Relaxed structures: Immm LiC(101) on Fd-3m Si(110)

4 cells of LiC(101) on 3 of Si(110), with [10-1] along [1-1-2]; the film is strained by +3.6% and −2.3% in the plane and −0.1% along its normal. The learned potential PET-MAD placed the film on the substrate, for up to three pairs of terminations. DFT then relaxed up to 6 Å on each side of the interface, with the rest of the substrate held and the rest of the film rigid, and the same atoms of each slab alone.

The interface (56 C, 6 H, 56 Li and 72 Si atoms), relaxed in r2SCAN+rVV10:
190
Lattice="3.8403 5.431 0 -7.6806 5.431 0 0 0 57.6" pbc="T T F"
H 0.008 2.223 6.867
H -5.749 4.58 6.867
H -1.909 4.58 6.867
H 1.932 4.58 6.867
H -3.832 7.654 6.867
H 0.008 7.654 6.867
Si 0.008 1.355 8.084
Si -5.753 5.451 8.083
Si -1.913 5.451 8.083
Si 1.927 5.451 8.083
Si -3.832 6.786 8.084
Si 0.008 6.786 8.084
Si -3.835 2.723 9.983
Si 0.006 2.723 9.983
Si -5.754 4.077 9.982
Si -1.914 4.077 9.982
Si 1.927 4.077 9.982
Si -3.835 8.154 9.983
Si 0.004 1.359 11.896
Si -5.758 5.435 11.897
Si -1.918 5.435 11.897
Si 1.922 5.435 11.897
Si -3.836 6.79 11.896
Si 0.004 6.79 11.896
Si -3.84 2.716 13.811
Si 0 2.716 13.811
Si -5.76 4.073 13.811
Si -1.92 4.073 13.811
Si 1.92 4.073 13.811
Si -3.84 8.146 13.811
Si 0 1.358 15.731
Si -5.76 5.431 15.731
Si -1.92 5.431 15.731
Si 1.92 5.431 15.731
Si -3.84 6.789 15.731
Si 0 6.789 15.731
Si -3.84 2.716 17.651
Si 0 2.716 17.651
Si -5.76 4.073 17.651
Si -1.92 4.073 17.651
Si 1.92 4.073 17.651
Si -3.84 8.146 17.651
Si 0 1.358 19.571
Si -5.76 5.431 19.571
Si -1.92 5.431 19.571
Si 1.92 5.431 19.571
Si -3.84 6.789 19.571
Si 0 6.789 19.571
Si -3.84 2.716 21.491
Si 0 2.716 21.491
Si -5.76 4.073 21.491
Si -1.92 4.073 21.491
Si 1.92 4.073 21.491
Si -3.84 8.146 21.491
Si 0 1.358 23.411
Si -5.76 5.431 23.411
Si -1.92 5.431 23.411
Si 1.92 5.431 23.411
Si -3.84 6.789 23.411
Si 0 6.789 23.411
Si -0.004 2.731 25.317
Si -1.926 4.076 25.327
Si 1.913 4.087 25.344
Si -3.849 8.149 25.338
Si -1.925 9.5 25.326
Si -0.005 8.138 25.365
Si -0.013 1.318 27.229
Si -3.835 6.693 27.24
Si -5.786 5.4 27.253
Si -1.875 5.394 27.262
Si 1.892 5.449 27.263
Si -0.009 6.81 27.333
Si -0.072 3.11 28.676
Si -3.882 8.484 28.677
Si -3.862 2.825 29.203
Si -5.798 4.179 29.258
Si 1.877 4.223 29.274
Si -1.965 4.26 29.335
C -0.04 7.654 30.988
Li -5.612 5.38 31.494
Li -1.612 5.844 31.483
Li -1.513 2.113 31.768
Li 2.319 3.553 31.9
C -0.045 7.559 32.237
C -3.599 6.245 32.362
C -4.561 7.039 32.422
C 0.264 3.527 32.538
C 3.083 5.661 32.521
C -0.839 4.11 32.551
C -3.585 10.359 32.569
Li -2.841 4.368 33.12
Li 0.932 5.636 33.125
Li -2.824 8.392 33.072
Li 1.042 1.672 33.247
Li -0.302 7.708 34.555
Li -4.179 6.455 34.665
Li -0.358 3.713 34.75
Li 3.528 5.105 34.754
C -3.42 4.533 35.32
C -2.332 7.912 35.279
C -2.44 3.762 35.391
C 1.472 5.176 35.438
C 0.43 5.86 35.387
C -6.202 6.562 35.44
C -3.372 8.588 35.416
C 0.445 1.83 35.463
Li -1.625 1.903 36.114
Li 2.257 3.277 36.121
Li -5.44 4.63 36.085
Li -1.62 5.994 36.066
Li 0.85 1.351 37.658
Li -2.99 4.066 37.658
Li 0.85 5.424 37.658
Li -2.99 8.139 37.658
C -1.159 1.535 38.369
C -2.273 2.094 38.363
C 1.567 3.451 38.363
C -4.999 4.25 38.369
C -6.114 4.809 38.363
C -1.159 5.608 38.369
C -2.273 6.167 38.363
C -4.999 8.323 38.369
Li -0.437 3.628 39.073
Li 3.403 4.986 39.073
Li -4.277 6.343 39.073
Li -0.437 7.701 39.073
Li -1.795 1.683 40.628
Li 2.045 3.04 40.628
Li -5.636 4.398 40.628
Li -1.795 5.756 40.628
C 0.036 3.225 41.338
C -1.079 3.784 41.332
C 2.762 5.141 41.332
C -3.804 5.94 41.338
C -4.919 6.499 41.332
C 0.036 7.298 41.338
C -1.079 7.857 41.332
C -3.804 10.013 41.338
Li 0.758 1.245 42.043
Li -3.082 3.96 42.043
Li 0.758 5.318 42.043
Li -3.082 8.033 42.043
Li -0.6 3.373 43.597
Li 3.24 4.73 43.597
Li -4.441 6.088 43.597
Li -0.6 7.446 43.597
C 0.116 1.4 44.301
C -2.609 3.557 44.308
C -3.724 4.116 44.301
C 1.231 4.915 44.308
C 0.116 5.473 44.301
C -6.449 6.272 44.308
C -2.609 7.63 44.308
C -3.724 8.189 44.301
Li -1.887 1.577 45.012
Li 1.953 2.935 45.012
Li -5.728 4.292 45.012
Li -1.887 5.65 45.012
Li 0.572 1.02 46.561
Li -3.268 3.736 46.561
Li 0.572 5.093 46.561
Li -3.268 7.809 46.561
C -1.478 1.119 47.269
C -2.496 1.837 47.253
C 1.344 3.195 47.253
C -5.318 3.835 47.269
C -6.337 4.552 47.253
C -1.478 5.192 47.269
C -2.496 5.91 47.253
C -5.318 7.908 47.269
Li -0.712 3.279 47.974
Li 3.128 4.637 47.974
Li -4.553 5.994 47.974
Li -0.712 7.352 47.974
Li 1.772 2.717 49.544
Li -2.069 5.432 49.544
Li 1.772 6.79 49.544
Li -2.069 9.505 49.544
C -0.295 2.794 50.24
C -1.314 3.512 50.24
C 2.527 4.87 50.24
C -4.135 5.509 50.24
C -5.154 6.227 50.24
C -0.295 6.867 50.24
C -1.314 7.585 50.24
C -4.135 9.583 50.24
Li 0.435 0.835 50.741
Li -3.406 3.55 50.741
Li 0.435 4.908 50.741
Li -3.406 7.624 50.741

The strained slab of Immm LiC(101) alone (56 C and 56 Li atoms), relaxed in r2SCAN+rVV10:
112
Lattice="3.8403 5.431 0 -7.6806 5.431 0 0 0 32" pbc="T T F"
Li -1.519 2.042 6.594
Li 2.321 3.4 6.595
Li -5.36 4.757 6.595
Li -1.519 6.115 6.595
C 0.242 3.453 7.089
C -0.778 4.172 7.092
C 3.063 5.53 7.091
C -3.598 6.168 7.089
C -4.619 6.886 7.093
C 0.242 7.526 7.088
C -0.778 8.244 7.092
C -3.599 10.241 7.09
Li 1.008 1.544 7.799
Li -2.832 4.259 7.799
Li 1.009 5.617 7.799
Li -2.832 8.332 7.799
Li -0.352 3.689 9.367
Li 3.489 5.046 9.367
Li -4.193 6.404 9.367
Li -0.352 7.762 9.367
C 0.419 1.785 10.062
C -2.403 3.78 10.07
C -3.422 4.5 10.062
C 1.439 5.139 10.069
C 0.418 5.856 10.063
C -6.243 6.495 10.071
C -2.402 7.854 10.07
C -3.423 8.572 10.063
Li -1.629 1.882 10.772
Li 2.211 3.239 10.772
Li -5.47 4.597 10.772
Li -1.629 5.955 10.772
Li 0.833 1.309 12.327
Li -3.007 4.024 12.327
Li 0.833 5.382 12.327
Li -3.007 8.098 12.327
C -1.175 1.493 13.037
C -2.29 2.052 13.031
C 1.55 3.41 13.031
C -5.016 4.208 13.037
C -6.131 4.767 13.031
C -1.175 5.566 13.037
C -2.29 6.125 13.031
C -5.016 8.282 13.037
Li -0.454 3.586 13.742
Li 3.386 4.944 13.742
Li -4.294 6.302 13.742
Li -0.454 7.66 13.742
Li -1.812 1.641 15.296
Li 2.028 2.999 15.296
Li -5.652 4.357 15.296
Li -1.812 5.714 15.296
C 0.02 3.183 16.007
C -1.095 3.742 16
C 2.745 5.1 16
C -3.821 5.898 16.007
C -4.936 6.457 16
C 0.02 7.256 16.007
C -1.095 7.815 16
C -3.821 9.972 16.007
Li 0.741 1.203 16.711
Li -3.099 3.918 16.711
Li 0.741 5.276 16.711
Li -3.099 7.992 16.711
Li -0.617 3.331 18.266
Li 3.223 4.689 18.266
Li -4.457 6.047 18.266
Li -0.617 7.404 18.266
C 0.1 1.359 18.97
C -2.626 3.515 18.976
C -3.741 4.074 18.97
C 1.215 4.873 18.976
C 0.1 5.432 18.97
C -6.466 6.231 18.976
C -2.626 7.588 18.976
C -3.741 8.147 18.97
Li -1.904 1.535 19.681
Li 1.936 2.893 19.681
Li -5.744 4.251 19.681
Li -1.904 5.608 19.681
Li 0.555 0.978 21.229
Li -3.285 3.694 21.229
Li 0.555 5.051 21.229
Li -3.285 7.767 21.229
C -1.495 1.077 21.938
C -2.513 1.795 21.921
C 1.327 3.153 21.921
C -5.335 3.793 21.938
C -6.353 4.51 21.921
C -1.495 5.151 21.938
C -2.513 5.868 21.921
C -5.335 7.866 21.938
Li -0.729 3.237 22.642
Li 3.111 4.595 22.642
Li -4.57 5.953 22.642
Li -0.729 7.31 22.642
Li 1.755 2.675 24.212
Li -2.086 5.391 24.212
Li 1.755 6.748 24.212
Li -2.086 9.464 24.212
C -0.311 2.752 24.908
C -1.331 3.47 24.909
C 2.51 4.828 24.909
C -4.152 5.468 24.908
C -5.171 6.186 24.909
C -0.311 6.825 24.908
C -1.331 7.543 24.909
C -4.152 9.541 24.908
Li 0.418 0.793 25.41
Li -3.422 3.509 25.41
Li 0.418 4.866 25.41
Li -3.423 7.582 25.41
